Relaxed crystal structures

BiAsS3 (P21/c), relaxed in HSE06+D3:
{"group": "P2_1/c", "cell": {"a": 3.875, "b": 10.947, "c": 10.668, "beta": 84.99}, "sites": [["Bi", "4e", 0.259, 0.1723, 0.0027], ["As", "4e", 0.3945, 0.9617, 0.3545], ["S", "4e", 0.256, 0.6136, 0.0543], ["S", "4e", 0.1893, 0.3208, 0.2047], ["S", "4e", 0.2763, 0.5647, 0.3749]]}

BiSbTe3 (Pnma), relaxed in HSE06+D3:
{"group": "Pnma", "cell": {"a": 12.275, "b": 4.197, "c": 12.112}, "sites": [["Bi", "4c", 0.003, 0.25, 0.167], ["Sb", "4c", 0.3485, 0.25, 0.953], ["Te", "4c", 0.0612, 0.25, 0.6327], ["Te", "4c", 0.2174, 0.25, 0.298], ["Te", "4c", 0.3672, 0.25, 0.5535]]}

BiSbTe3 (Pnma), relaxed in r2SCAN:
{"group": "Pnma", "cell": {"a": 13.657, "b": 4.323, "c": 12.321}, "sites": [["Bi", "4c", 0.0225, 0.25, 0.164], ["Sb", "4c", 0.3646, 0.25, 0.9518], ["Te", "4c", 0.0532, 0.25, 0.6379], ["Te", "4c", 0.2061, 0.25, 0.3051], ["Te", "4c", 0.3703, 0.25, 0.544]]}

Sb2O3 (Pccn), relaxed in HSE06+D3:
{"group": "Pccn", "cell": {"a": 4.788, "b": 12.282, "c": 5.361}, "sites": [["Sb", "8e", 0.0339, 0.1275, 0.1766], ["O", "4c", 0.25, 0.25, 0.0151], ["O", "8e", 0.1502, 0.0577, 0.8529]]}

Sb2O3 (Fd-3m), relaxed in HSE06+D3:
{"group": "Fd-3m", "origin": 1, "cell": {"a": 10.974}, "sites": [["Sb", "32e", 0.8832, 0.8832, 0.8832], ["O", "48f", 0.1883, 0, 0]]}
